Relaxed crystal structures

Mg3O2(SeO3) (R-3m), relaxed in r2SCAN+rVV10:
{"group": "R-3m", "cell": {"a": 6.418, "c": 20.743}, "sites": [["Mg", "18h", 0.1611, 0.8389, 0.0703], ["Se", "6c", 0, 0, 0.2588], ["O", "6c", 0, 0, 0.1089], ["O", "6c", 0, 0, 0.421], ["O", "18h", 0.1362, 0.8638, 0.7038]]}

Mg3O2(SeO3) (P21/c), relaxed in r2SCAN+rVV10:
{"group": "P2_1/c", "cell": {"a": 3.147, "b": 12.688, "c": 9.594, "beta": 89.22}, "sites": [["Mg", "2a", 0, 0, 0], ["Mg", "2d", 0.5, 0, 0.5], ["Mg", "4e", 0.0115, 0.285, -0.0097], ["Mg", "4e", 0.4878, 0.1173, 0.2273], ["Se", "4e", 0.7325, 0.3627, 0.272], ["O", "4e", 0.4941, 0.465, 0.3587], ["O", "4e", 0.5012, 0.3569, 0.1114], ["O", "4e", 0.5074, 0.2549, 0.3507], ["O", "4e", 0.0256, 0.0735, 0.3821], ["O", "4e", -0.0117, 0.1468, 0.0907]]}

Mg3O2(SeO3) (Pnma), relaxed in r2SCAN+rVV10:
{"group": "Pbnm", "cell": {"a": 3.063, "b": 9.68, "c": 12.766}, "sites": [["Mg", "4a", 0, 0, 0], ["Mg", "8d", -0.0184, 0.2553, 0.0998], ["Se", "4c", 0.2579, 0.4979, 0.25], ["O", "4c", 0.5194, 0.6542, 0.25], ["O", "8d", 0.4833, 0.4019, 0.148], ["O", "8d", 0.4833, 0.1376, 0.0421]]}

Mg3O2(SeO3) (P21/c), relaxed in r2SCAN+rVV10:
{"group": "P2_1/c", "cell": {"a": 12.718, "b": 3.086, "c": 9.611, "beta": 86.38}, "sites": [["Mg", "2a", 0, 0, 0], ["Mg", "2d", 0.5, 0, 0.5], ["Mg", "4e", 0.0979, 0.0002, 0.2664], ["Mg", "4e", 0.1999, -0.0091, 0.5133], ["Se", "4e", 0.3508, 0.272, 0.7408], ["O", "4e", 0.0532, 0.5044, 0.1324], ["O", "4e", 0.1456, 0.4932, 0.3984], ["O", "4e", 0.2459, 0.492, 0.6556], ["O", "4e", 0.3531, 0.5227, 0.8992], ["O", "4e", 0.4514, 0.4945, 0.6339]]}

Mg3O2(SeO3) (P-1), relaxed in r2SCAN+rVV10:
{"group": "P-1", "cell": {"a": 8.512, "b": 6.115, "c": 9.276, "alpha": 80.66, "beta": 74.6, "gamma": 89.94}, "sites": [["Mg", "2i", 0.128, 0.8589, 0.0579], ["Mg", "2i", 0.1234, 0.358, 0.0746], ["Mg", "2i", 0.5747, 0.8537, 0.089], ["Mg", "2i", 0.564, 0.3521, 0.0895], ["Mg", "2i", 0.8132, 0.0597, 0.257], ["Mg", "2i", 0.8127, 0.5609, 0.2503], ["Se", "2i", 0.0272, 0.7745, 0.38], ["Se", "2i", 0.5354, 0.2721, 0.4123], ["O", "2i", 0.8476, 0.852, 0.0986], ["O", "2i", 0.8758, 0.3455, 0.0998], ["O", "2i", 0.3587, 0.8617, 0.0433], ["O", "2i", 0.3533, 0.3681, 0.0414], ["O", "2i", 0.0592, 0.0231, 0.2561], ["O", "2i", 0.0581, 0.5931, 0.2513], ["O", "2i", 0.5573, 0.5164, 0.2837], ["O", "2i", 0.5572, 0.0899, 0.2844], ["O", "2i", 0.8193, 0.7668, 0.4176], ["O", "2i", 0.7327, 0.2696, 0.4212]]}

Mg3O2(SeO3) (P-1), relaxed in r2SCAN+rVV10:
{"group": "P-1", "cell": {"a": 5.981, "b": 5.122, "c": 26.166, "alpha": 94.93, "beta": 87.88, "gamma": 90.06}, "sites": [["Mg", "1c", 0, 0.5, 0], ["Mg", "1d", 0.5, 0, 0], ["Mg", "2i", 0.9727, 0.5731, 0.1408], ["Mg", "2i", 0.4846, 0.0405, 0.1473], ["Mg", "2i", 0.137, 0.5154, 0.3181], ["Mg", "2i", 0.6613, 0.5071, 0.3237], ["Mg", "2i", 0.4029, -0.0077, 0.3179], ["Mg", "2i", 0.1341, 0.8808, 0.406], ["Mg", "2i", 0.645, 0.8804, 0.4067], ["Mg", "2i", 0.3874, 0.377, 0.4088], ["Mg", "2i", 0.8954, 0.3633, 0.4065], ["Mg", "2i", 0.1255, 0.2526, 0.5007], ["Mg", "2i", 0.6248, 0.2499, 0.5003], ["Se", "2i", 0.9687, 0.0495, 0.0711], ["Se", "2i", 0.4632, 0.5101, 0.0734], ["Se", "2i", 1.0065, 0.0036, 0.2335], ["Se", "2i", 0.4848, 0.5709, 0.2121], ["O", "2i", 0.8132, 0.1476, 0.0215], ["O", "2i", 0.3149, 0.3718, 0.0225], ["O", "2i", 0.9185, 0.7163, 0.071], ["O", "2i", 0.4172, 0.8433, 0.074], ["O", "2i", 0.8064, 0.1899, 0.1214], ["O", "2i", 0.2901, 0.4097, 0.1227], ["O", "2i", 0.1503, 0.9133, 0.1748], ["O", "2i", 0.6636, 0.7043, 0.1667], ["O", "2i", 0.0846, 0.3189, 0.2487], ["O", "2i", 0.5706, 0.2569, 0.2129], ["O", "2i", 0.1645, 0.8422, 0.2734], ["O", "2i", 0.6058, 0.7075, 0.2665], ["O", "2i", 0.1645, 0.2037, 0.3613], ["O", "2i", 0.6335, 0.19, 0.3584], ["O", "2i", 0.3933, 0.6867, 0.3603], ["O", "2i", 0.8946, 0.6698, 0.3633], ["O", "2i", 0.1327, 0.5649, 0.4543], ["O", "2i", 0.6317, 0.5615, 0.4533], ["O", "2i", 0.383, 0.0615, 0.4537], ["O", "2i", 0.8826, 0.062, 0.4529]]}

Mg3O2(SeO3) (P-1), relaxed in r2SCAN+rVV10:
{"group": "P-1", "cell": {"a": 6.086, "b": 5.135, "c": 26.853, "alpha": 86.84, "beta": 86.35, "gamma": 72.68}, "sites": [["Mg", "1a", 0, 0, 0], ["Mg", "1d", 0.5, 0, 0], ["Mg", "1g", 0, 0.5, 0.5], ["Mg", "1f", 0.5, 0, 0.5], ["Mg", "2i", 0.8525, 0.5368, 0.047], ["Mg", "2i", 0.3527, 0.5369, 0.0471], ["Mg", "2i", 0.7054, 0.075, 0.0939], ["Mg", "2i", 0.2052, 0.0748, 0.0939], ["Mg", "2i", 0.5591, 0.6121, 0.1405], ["Mg", "2i", 0.0577, 0.6131, 0.1403], ["Mg", "2i", 0.4197, 0.1118, 0.1885], ["Mg", "2i", 0.9207, 0.1108, 0.189], ["Mg", "2i", 0.364, 0.1027, 0.3281], ["Mg", "2i", 0.867, 0.109, 0.3335], ["Se", "2i", 0.4088, 0.5768, 0.2585], ["Se", "2i", 0.9131, 0.5751, 0.2596], ["Se", "2i", 0.6136, 0.6487, 0.4036], ["Se", "2i", 0.0741, -0.0011, 0.4366], ["O", "2i", 0.1761, 0.2688, 0.0237], ["O", "2i", 0.676, 0.2688, 0.0237], ["O", "2i", 0.0296, 0.8046, 0.07], ["O", "2i", 0.5296, 0.8047, 0.0701], ["O", "2i", 0.8804, 0.3409, 0.1184], ["O", "2i", 0.3808, 0.3413, 0.1186], ["O", "2i", 0.7363, 0.8802, 0.1632], ["O", "2i", 0.2367, 0.8792, 0.1632], ["O", "2i", 0.5885, 0.3967, 0.2103], ["O", "2i", 0.0824, 0.4035, 0.2089], ["O", "2i", 0.4567, 0.8884, 0.2618], ["O", "2i", 0.9612, 0.8868, 0.2641], ["O", "2i", 0.5438, 0.3806, 0.3081], ["O", "2i", 0.0663, 0.3617, 0.3042], ["O", "2i", 0.6525, 0.8981, 0.3604], ["O", "2i", 0.8257, 0.3773, 0.3879], ["O", "2i", 0.7255, 0.7374, 0.4552], ["O", "2i", 0.1611, 0.9248, 0.3734], ["O", "2i", 0.2396, 0.2022, 0.4495], ["O", "2i", 0.2128, 0.7308, 0.4751]]}

Mg3O2(SeO3) (P-1), relaxed in r2SCAN+rVV10:
{"group": "P-1", "cell": {"a": 5.751, "b": 3.088, "c": 10.759, "alpha": 89.69, "beta": 82.29, "gamma": 89.98}, "sites": [["Mg", "2i", 0.1092, 0.2497, 0.0961], ["Mg", "2i", 0.5887, 0.2487, 0.099], ["Mg", "2i", 0.8004, 0.7422, 0.3035], ["Se", "2i", 0.2816, 0.0218, 0.3736], ["O", "2i", 0.8493, 0.742, 0.1096], ["O", "2i", 0.3474, 0.7513, 0.0908], ["O", "2i", 0.0545, 0.2444, 0.2973], ["O", "2i", 0.5476, 0.2442, 0.297], ["O", "2i", 0.2481, 0.2814, 0.509]]}

Mg3O2(SeO3) (P-1), relaxed in r2SCAN+rVV10:
{"group": "P-1", "cell": {"a": 3.09, "b": 5.078, "c": 12.699, "alpha": 86.55, "beta": 90.51, "gamma": 71.14}, "sites": [["Mg", "1a", 0, 0, 0], ["Mg", "1f", 0.5, 0, 0.5], ["Mg", "2i", 0.7412, 0.5321, 0.098], ["Mg", "2i", 0.4995, 0.0256, 0.2003], ["Se", "2i", 0.5291, 0.484, 0.3494], ["O", "2i", 0.3682, 0.2643, 0.0531], ["O", "2i", 0.1165, 0.7957, 0.146], ["O", "2i", 0.8453, 0.3099, 0.2461], ["O", "2i", 0.6232, 0.7976, 0.3531], ["O", "2i", 0.8528, 0.2675, 0.4516]]}

Mg3O2(SeO3) (P-1), relaxed in r2SCAN+rVV10:
{"group": "P-1", "cell": {"a": 3.111, "b": 5.061, "c": 50.584, "alpha": 86.14, "beta": 89.99, "gamma": 70.95}, "sites": [["Mg", "1a", 0, 0, 0], ["Mg", "1b", 0, 0, 0.5], ["Mg", "2i", 0.738, 0.529, 0.0249], ["Mg", "2i", 0.476, 0.0579, 0.0498], ["Mg", "2i", 0.214, 0.5871, 0.0748], ["Mg", "2i", 0.9521, 0.1156, 0.0997], ["Mg", "2i", 0.6899, 0.6451, 0.1247], ["Mg", "2i", 0.428, 0.1748, 0.1495], ["Mg", "2i", 0.1659, 0.7053, 0.1742], ["Mg", "2i", 0.9208, 0.1979, 0.1998], ["Mg", "2i", 0.9104, 0.1692, 0.275], ["Mg", "2i", 0.9402, 0.1129, 0.35], ["Mg", "2i", 0.9701, 0.0565, 0.425], ["Se", "2i", 0.9453, 0.6552, 0.2372], ["Se", "2i", 0.8787, 0.6843, 0.3126], ["Se", "2i", 0.0019, 0.5416, 0.3875], ["Se", "2i", 0.9382, 0.5714, 0.4625], ["O", "2i", 0.369, 0.2645, 0.0125], ["O", "2i", 0.107, 0.7934, 0.0374], ["O", "2i", 0.8449, 0.3224, 0.0623], ["O", "2i", 0.583, 0.8512, 0.0872], ["O", "2i", 0.3206, 0.3806, 0.1122], ["O", "2i", 0.0597, 0.9088, 0.1369], ["O", "2i", 0.7951, 0.4372, 0.1626], ["O", "2i", 0.5397, 0.9686, 0.1863], ["O", "2i", 0.2643, 0.4815, 0.2113], ["O", "2i", 0.0387, 0.9695, 0.2381], ["O", "2i", 0.2646, 0.4371, 0.263], ["O", "2i", 0.5568, 0.899, 0.2867], ["O", "2i", 0.7892, 0.3669, 0.3125], ["O", "2i", 0.577, 0.8603, 0.3385], ["O", "2i", 0.3035, 0.3654, 0.3616], ["O", "2i", 0.0915, 0.8589, 0.3875], ["O", "2i", 0.3241, 0.3264, 0.4134], ["O", "2i", 0.616, 0.7865, 0.4366], ["O", "2i", 0.8487, 0.2541, 0.4625], ["O", "2i", 0.6367, 0.7476, 0.4884]]}

Mg3O2(SeO3) (P-1), relaxed in r2SCAN+rVV10:
{"group": "P-1", "cell": {"a": 5.752, "b": 3.106, "c": 42.498, "alpha": 89.44, "beta": 86.38, "gamma": 90.11}, "sites": [["Mg", "2i", 0.1136, 0.2467, 0.0246], ["Mg", "2i", 0.6135, 0.2467, 0.0246], ["Mg", "2i", 0.3397, 0.7401, 0.0737], ["Mg", "2i", 0.8416, 0.7401, 0.0737], ["Mg", "2i", 0.0674, 0.2328, 0.1232], ["Mg", "2i", 0.568, 0.2343, 0.1226], ["Mg", "2i", 0.3047, 0.7278, 0.1719], ["Mg", "2i", 0.785, 0.7281, 0.172], ["Mg", "2i", 0.0209, 0.217, 0.2237], ["Mg", "2i", 0.4883, 0.7377, 0.3216], ["Mg", "2i", 0.1766, 0.2248, 0.3757], ["Mg", "2i", 0.6557, 0.7567, 0.4728], ["Se", "2i", 0.5106, 0.4975, 0.241], ["Se", "2i", 0.9877, 0.4457, 0.3048], ["Se", "2i", 0.6752, 0.5173, 0.3924], ["Se", "2i", 0.1572, 0.4641, 0.4562], ["O", "2i", 0.3636, 0.7467, 0.0246], ["O", "2i", 0.8635, 0.7467, 0.0246], ["O", "2i", 0.0906, 0.2401, 0.0737], ["O", "2i", 0.5906, 0.2401, 0.0738], ["O", "2i", 0.3145, 0.7335, 0.1229], ["O", "2i", 0.8209, 0.7335, 0.1229], ["O", "2i", 0.0432, 0.2203, 0.1749], ["O", "2i", 0.5458, 0.2302, 0.1703], ["O", "2i", 0.2752, 0.7203, 0.2216], ["O", "2i", 0.7685, 0.7188, 0.2223], ["O", "2i", 0.4929, 0.7559, 0.275], ["O", "2i", 0.2223, 0.226, 0.3264], ["O", "2i", 0.7313, 0.2355, 0.3223], ["O", "2i", 1.0163, 0.1894, 0.2708], ["O", "2i", 0.4424, 0.7378, 0.3706], ["O", "2i", 0.934, 0.7267, 0.3755], ["O", "2i", 0.6439, 0.775, 0.4263], ["O", "2i", 0.3895, 0.2435, 0.478], ["O", "2i", 0.8986, 0.2548, 0.4731], ["O", "2i", 0.1885, 0.2065, 0.4223]]}

MgSeO3 (P21/m), relaxed in r2SCAN+rVV10:
{"group": "P2_1/m", "cell": {"a": 3.328, "b": 7.59, "c": 4.939, "beta": 67.33}, "sites": [["Mg", "2a", 0, 0, 0], ["Se", "2e", 0.0506, 0.25, 0.4592], ["O", "2e", 0.1256, 0.25, 0.7841], ["O", "4f", 0.3543, 0.0766, 0.2595]]}

MgSeO3 (P-1), relaxed in r2SCAN+rVV10:
{"group": "P-1", "cell": {"a": 5.483, "b": 3.348, "c": 6.535, "alpha": 87.98, "beta": 79, "gamma": 90.43}, "sites": [["Mg", "2i", 0.8092, 0.7264, 0.1756], ["Se", "2i", 0.2894, 0.0426, 0.2977], ["O", "2i", 0.0821, 0.2525, 0.1462], ["O", "2i", 0.5749, 0.2312, 0.1754], ["O", "2i", 0.2272, 0.2895, 0.5168]]}

Mg3O2(SeO3) (P2/c), relaxed in r2SCAN+rVV10:
{"group": "P2/c", "cell": {"a": 25.322, "b": 3.104, "c": 9.577, "beta": 93.94}, "sites": [["Mg", "2e", 0, 0.2173, 0.25], ["Mg", "2f", 0.5, 0.2481, 0.25], ["Mg", "4g", 0.1497, 0.2163, 0.2772], ["Mg", "4g", 0.3, 0.2373, 0.2919], ["Mg", "4g", 0.3512, 0.2486, 0.0454], ["Mg", "4g", 0.4004, 0.2551, 0.7799], ["Mg", "4g", 0.4501, 0.2492, 0.5147], ["Se", "4g", 0.0748, 0.4798, 0.5346], ["Se", "4g", 0.2249, 0.485, 0.0203], ["O", "4g", 0.023, 0.2751, 0.6236], ["O", "4g", 0.075, 0.2166, 0.3767], ["O", "4g", 0.1263, 0.2747, 0.6424], ["O", "4g", 0.1737, 0.2793, 0.9112], ["O", "4g", 0.2235, 0.2233, 0.1774], ["O", "4g", 0.2769, 0.2619, 0.9336], ["O", "4g", 0.3271, 0.2604, 0.6771], ["O", "4g", 0.3742, 0.2434, 0.4113], ["O", "4g", 0.4258, 0.2481, 0.1468], ["O", "4g", 0.4748, 0.2519, 0.8825]]}
